Relaxed structures: Im-3m Na(110) on P63/mmc MnBi(10-10)

2 cells of Na(110) on 1 of MnBi(10-10), with [001] along [1-210]; the film is strained by +2.3% and +1.4% in the plane and −1.5% along its normal. The learned potential PET-MAD placed the film on the substrate, for up to three pairs of terminations. DFT then relaxed up to 6 Å on each side of the interface, with the rest of the substrate held and the rest of the film rigid, and the same atoms of each slab alone.

The interface (Bi8Mn8Na8), relaxed in r2SCAN+rVV10:
24
Lattice="4.28 0 0 0 5.9977 0 0 0 38.4" pbc="T T F"
Bi 0 1.499 7.062
Mn 2.14 0 8.297
Mn 2.14 2.999 8.297
Bi 0 4.498 9.533
Bi 2.14 1.499 10.768
Mn 0 0 12.004
Mn 0 2.999 12.004
Bi 2.14 4.498 13.239
Bi 0 1.499 14.475
Mn 2.14 3.001 15.716
Mn 2.14 5.995 15.716
Bi 0.001 4.498 16.931
Bi 2.142 1.499 18.189
Mn 0.002 0.014 19.421
Mn 0.002 2.984 19.421
Bi 2.142 4.499 20.62
Na 2.144 1.502 21.815
Na 0.004 4.512 22.904
Na 0.023 1.534 25.353
Na 2.157 4.537 25.696
Na 2.165 1.558 28.505
Na 0.025 4.557 28.505
Na 0.025 1.562 31.416
Na 2.166 4.561 31.416

The strained slab of Im-3m Na(110) alone (Na8), relaxed in r2SCAN+rVV10:
8
Lattice="4.28 0 0 0 5.9977 0 0 0 22.4" pbc="T T F"
Na 2.165 1.562 6.861
Na 0.024 4.558 6.851
Na 0.023 1.536 9.727
Na 2.164 4.536 9.717
Na 2.171 1.554 12.638
Na 0.031 4.553 12.638
Na 0.031 1.558 15.549
Na 2.171 4.557 15.549
